Relaxed structures from a DFT study of these cases:
- an O vacancy near the interface of amorphous Al2O3 on amorphous InGaZnO4
- an O vacancy with added H near the interface of amorphous Al2O3 on amorphous InGaZnO4

They can include metastable forms and reference structures, such as a clean host or a free molecule. Learned potentials proposed many of the starting structures, and made any amorphous part.

A periodic cell (Al52Ga20In20O158Zn20), relaxed in r2SCAN:
270
Lattice="11 0 0 0 11 0 0 0 25.6374" pbc="T T T"
O 7.674 9.566 0.139
O 0.233 9.904 0.225
Ga 8.348 3.814 0.407
In 2.635 4.02 0.533
Zn 3.528 0.544 0.718
O 5.75 7.27 0.661
Zn 7.248 0.306 0.936
In 9.434 9.041 1.046
O 9.074 5.375 1.125
In 0.026 6.139 1.088
In 3.609 7.59 1.085
O 1.396 7.741 1.067
Ga 5.723 5.362 1.189
O 5.918 3.205 1.265
O 3.871 5.474 1.352
O 3.067 2.225 1.626
O 9.143 2.682 1.628
Zn 0.061 2.893 1.64
O 3.329 9.813 1.6
O 0.411 0.955 1.711
Zn 1.452 9.646 1.863
O 1.024 4.503 2.08
O 5.853 0.265 2.389
O 8.749 10.662 2.372
O 9.678 7.566 2.514
Ga 5.803 2.093 2.648
O 6.437 5.582 2.917
Zn 8.512 5.867 3.001
Ga 10.339 0.317 3.064
O 4.318 7.722 3.098
Ga 2.83 2.05 3.44
Zn 8.873 2.891 3.544
O 0.367 9.743 3.481
In 4.272 9.887 3.526
O 1.078 6.727 3.653
O 7.187 2.095 3.861
O 4.578 2.691 3.919
Ga 1.348 4.887 3.944
Zn 5.004 4.712 4.024
Ga 10.754 7.978 3.986
O 2.887 0.376 4.139
O 1.514 3.011 4.225
In 7.368 10.931 4.197
O 9.424 4.568 4.251
Zn 2.898 7.121 4.292
In 6.06 7.343 4.335
O 10.084 1.462 4.465
O 6.015 9.399 4.527
O 3.203 5.177 4.575
O 7.979 6.901 4.995
Zn 1.584 10.204 5.032
O 2.95 8.85 5.133
Ga 5.699 2.449 5.549
O 6.184 4.245 5.549
O 8.798 10.056 5.453
Zn 0.12 2.983 5.628
O 10.694 8.137 5.786
O 0.866 4.932 5.881
O 6.528 0.896 5.96
In 8.329 4.984 5.97
O 5.038 6.819 6.13
In 9.782 0.557 6.476
In 2.789 4.148 6.471
O 4.118 2.405 6.62
In 8.681 8.255 6.611
O 0.841 10.77 6.742
Zn 0.295 6.533 6.763
O 9.713 2.661 7.002
In 3.88 8.31 6.954
Zn 2.719 0.946 7.078
O 1.492 2.553 7.122
Zn 5.687 5.406 7.358
O 9.416 6.313 7.403
O 4.137 10.415 7.352
O 1.765 7.666 7.612
In 6.315 10.842 7.704
O 7.431 4.431 7.793
O 7.026 8.848 7.819
Ga 0.803 9.27 7.857
O 8.407 0.434 8.117
O 4.028 4.551 8.148
In 8.067 2.555 8.497
Ga 4.378 2.691 8.571
O 10.096 9.038 8.592
O 6.046 1.869 8.653
In 0.223 3.049 8.735
Zn 8.529 5.519 9.014
O 3.252 1.191 9.11
O 4.192 8.333 9.084
O 5.95 6.114 9.258
O 1.919 9.749 9.346
Ga 3.83 10.232 9.257
O 10.833 1.184 9.631
O 9.442 3.83 9.629
Zn 2.244 7.613 9.582
In 6.315 8.145 9.656
O 1.724 3.834 9.945
Zn 1.54 0.512 10.038
O 5.589 10.443 9.983
In 9.269 10.888 9.969
Ga 9.981 7.874 10.088
Ga 4.623 5.24 10.167
O 8.316 7.04 10.245
O 0.484 6.895 10.336
O 4.538 3.358 10.419
Zn 6.06 1.385 10.602
O 8.021 1.527 10.594
O 3.176 6.355 10.745
Ga 2.85 2.899 11.158
O 9.753 9.322 11.287
In 1.209 5.273 11.49
In 9.277 2.842 11.602
O 2.184 1.268 11.667
O 3.42 9.286 11.828
O 5.418 5.86 11.947
Zn 7.49 6.189 11.888
Ga 4.24 7.46 11.926
O 5.927 8.415 11.985
O 0.062 3.564 12.19
Zn 5.098 10.305 12.216
O 5.2 1.242 12.324
O 8.161 4.481 12.405
O 2.757 4.104 12.533
O 10.101 1.058 12.771
Ga 0.942 1.144 12.991
Ga 9.804 8.823 13.046
Zn 4.257 4.899 13.25
O 8.321 7.61 13.287
Ga 2.332 9.053 13.3
O 0.591 8.218 13.366
O 0.617 5.553 13.545
O 3.314 7.268 13.508
Ga 5.879 2.075 13.758
Ga 6.698 8.351 13.755
O 7.713 2.172 13.867
O 1.514 10.643 13.918
Al 0.247 3.887 13.956
Al 7.915 3.966 14.048
O 5.847 3.959 14.102
O 6.29 10.095 14.095
O 1.116 2.371 14.299
O 9.509 9.9 14.508
Al 0.719 6.906 14.558
In 9.305 1.036 14.73
O 9.596 3.684 14.734
O 7.588 5.333 15.242
O 5.83 7.365 15.248
O 3.095 9.115 15.155
O 4.051 5.589 15.342
Al 3.633 7.387 15.335
O 5.368 1.405 15.439
Al 5.773 5.291 15.446
O 10.262 7.228 15.483
Al 1.909 10.322 15.637
Al 6.24 10.854 15.675
O 1.956 6.698 15.768
O 3.146 3.324 15.914
O 0.766 4.178 15.906
Al 9.852 8.937 15.922
Al 1.544 2.401 16.032
Al 8.75 6.486 15.976
Al 2.432 4.963 16.128
O 7.879 0.306 16.228
O 2.336 0.843 16.316
O 8.246 8.189 16.356
O 10.66 1.826 16.495
Al 4.649 2.676 16.496
Al 10.04 3.584 16.517
O 0.427 9.599 16.456
O 5.781 4.045 16.814
O 5.573 9.625 16.776
Al 6.554 8.045 16.906
O 8.235 2.905 17.075
O 9.252 5.221 17.131
O 3.961 7.55 17.341
Al 7.418 4.455 17.41
O 6.924 6.26 17.596
Al 7.952 1.26 17.72
Al 4.221 9.216 17.832
O 2.717 10.012 17.817
O 4.327 1.83 17.977
O 1.695 2.472 18.007
O 2.32 5.154 17.95
Al 2.683 0.926 18.154
Al 0.961 9.494 18.171
O 10.627 3.632 18.333
Al 2.726 6.794 18.394
Al 10.956 1.776 18.454
O 6.557 0.622 18.638
O 1.256 7.755 18.624
O 9.355 0.919 18.735
O 6.839 8.543 18.685
O 0.877 0.186 18.808
Al 1.365 3.987 18.946
Al 9.684 5.044 18.93
O 10.241 9.14 18.855
O 8.165 4.075 19.229
Al 7.328 6.946 19.226
O 9.07 6.736 19.314
Al 5.141 1.543 19.523
Al 10.684 7.529 19.555
O 4.617 9.327 19.616
Al 6.432 10.033 19.725
Al 9.528 10.483 19.745
O 0.114 5.492 19.916
O 3.301 0.877 19.952
O 3.542 6.681 19.977
O 0.5 2.118 20.23
O 6.082 6.316 20.323
O 5.953 2.85 20.531
O 2.216 4.029 20.514
O 8.016 10.24 20.526
Al 1.071 0.359 20.645
O 8 4.599 20.608
Al 4.914 7.744 20.722
O 5.589 0.343 20.86
O 2.053 9.822 20.866
Al 3.781 10.452 20.992
Al 6.162 4.641 21.081
Al 3.049 5.445 21.154
O 0.107 7.691 21.237
O 10.49 10.658 21.178
O 6.288 8.704 21.411
Al 1.35 2.825 21.624
Al 0.203 5.858 21.729
O 4.486 4.68 21.821
Al 6.588 1.665 21.871
Al 1.723 8.318 21.857
O 3.685 8.354 21.982
O 1.896 6.342 22.148
Al 7.561 9.643 22.132
O 1.224 1.03 22.296
O 8.257 2.36 22.295
O 0.213 3.997 22.432
Al 8.713 4.193 22.48
O 9.607 5.912 22.645
O 7.047 4.819 22.665
O 3.903 0.024 22.777
O 2.731 2.758 22.864
O 9.055 9.053 22.905
Al 10.487 10.219 22.881
O 6.983 0.12 22.999
Al 4.265 3.507 23.12
O 5.62 2.366 23.21
O 0.871 9.142 23.288
Al 2.571 1.024 23.366
Al 9.264 7.398 23.618
Al 4.183 8.013 23.645
O 5.004 6.521 23.676
Al 5.37 10.924 23.817
Al 8.733 1.757 23.915
Al 6.527 5.84 23.972
O 10.042 0.54 24.089
O 9.307 3.606 24.215
Al 0.128 3.874 24.239
O 7.614 7.222 24.223
O 5.411 9.195 24.236
O 2.837 8.126 24.724
O 2.133 0.493 24.94
O 4.262 3.627 24.856
O 10.373 7.587 24.989
Al 1.064 8.462 24.984
O 1.044 5.099 25.073
O 7.552 1.939 25.231
Al 5.755 2.584 25.177
Al 6.604 8.324 25.227
O 5.163 0.844 25.3
O 0.526 2.525 25.268
O 6.785 4.733 25.326
Al 0.451 0.727 25.504
